Relaxed crystal structures

NaMn(SeO4)2 (C2/m), relaxed in r2SCAN:
{"group": "C2/m", "cell": {"a": 7.973, "b": 5.529, "c": 7.171, "beta": 94.07}, "sites": [["Na", "2a", 0, 0, 0], ["Mn", "2c", 0, 0, 0.5], ["Se", "4i", 0.3683, 0, 0.7292], ["O", "4i", 0.2345, 0, 0.5375], ["O", "4i", 0.2853, 0, 0.9267], ["O", "8j", 0.0137, 0.2556, 0.2893]]}

LaMnSbO6 (P312), relaxed in r2SCANh:
{"group": "P312", "cell": {"a": 5.108, "c": 5.217}, "sites": [["La", "1a", 0, 0, 0], ["Mn", "1d", "1/3", "2/3", 0.5], ["Sb", "1f", "2/3", "1/3", 0.5], ["O", "6l", 0.0112, 0.3797, 0.2937]]}

NdMnO4 (I41/amd), relaxed in r2SCAN:
{"group": "I4_1/amd", "origin": 2, "cell": {"a": 7.325, "c": 6.375}, "sites": [["Nd", "4a", 0, 0.75, 0.125], ["Mn", "4b", 0, 0.25, 0.375], ["O", "16h", 0, 0.0728, 0.2061]]}

NdVO4 (I41/amd), relaxed in r2SCAN:
{"group": "I4_1/amd", "origin": 2, "cell": {"a": 7.361, "c": 6.438}, "sites": [["Nd", "4a", 0, 0.75, 0.125], ["V", "4b", 0, 0.25, 0.375], ["O", "16h", 0, 0.0707, 0.2062]]}

Li3Mn4Fe2O12 (P-1), relaxed in r2SCAN:
{"group": "P-1", "cell": {"a": 5.822, "b": 5.85, "c": 14.165, "alpha": 91.34, "beta": 89.88, "gamma": 119.59}, "sites": [["Li", "2i", 0.0165, 0.5084, 0.1285], ["Li", "2i", 0.3335, 0.1544, 0.4619], ["Li", "2i", 0.342, 0.1864, 0.2055], ["Mn", "1a", 0, 0, 0], ["Mn", "1g", 0, 0.5, 0.5], ["Mn", "2i", 0.1587, 0.8258, 0.6664], ["Mn", "2i", 0.3192, 0.1484, 0.8337], ["Mn", "2i", 0.342, 0.6723, 0.3329], ["Fe", "1d", 0.5, 0, 0], ["Fe", "1e", 0.5, 0.5, 0], ["Fe", "2i", 0.1566, 0.3244, 0.667], ["O", "2i", 0.0128, 0.4923, 0.2652], ["O", "2i", 0.0239, -0.002, 0.7461], ["O", "2i", 0.1322, 0.328, 0.4195], ["O", "2i", 0.1593, 0.7899, 0.4173], ["O", "2i", 0.1642, 0.2952, 0.918], ["O", "2i", 0.1658, 0.8614, 0.919], ["O", "2i", 0.2934, 0.6503, 0.5866], ["O", "2i", 0.3203, 0.1663, 0.0702], ["O", "2i", 0.3302, 0.1454, 0.5988], ["O", "2i", 0.3814, 0.6984, 0.0864], ["O", "2i", 0.4486, 0.9783, 0.752], ["O", "2i", 0.4713, 0.4411, 0.7526]]}

ZnMnTeO6 (P-31c), relaxed in r2SCAN:
{"group": "P-31c", "cell": {"a": 4.975, "c": 8.979}, "sites": [["Zn", "2b", 0, 0, 0], ["Mn", "2c", "1/3", "2/3", 0.25], ["Te", "2d", "2/3", "1/3", 0.25], ["O", "12i", 0.0051, 0.359, 0.1343]]}

NdMnO4 (P21/c), relaxed in r2SCAN:
{"group": "P2_1/n", "cell": {"a": 6.911, "b": 7.152, "c": 6.58, "beta": 104.71}, "sites": [["Nd", "4e", 0.2802, 0.1532, 0.0985], ["Mn", "4e", 0.299, 0.1631, 0.6116], ["O", "4e", 0.2484, 0.9959, 0.4253], ["O", "4e", 0.3916, 0.3429, 0.499], ["O", "4e", 0.4796, 0.1078, 0.8286], ["O", "4e", 0.1163, 0.2154, 0.728]]}
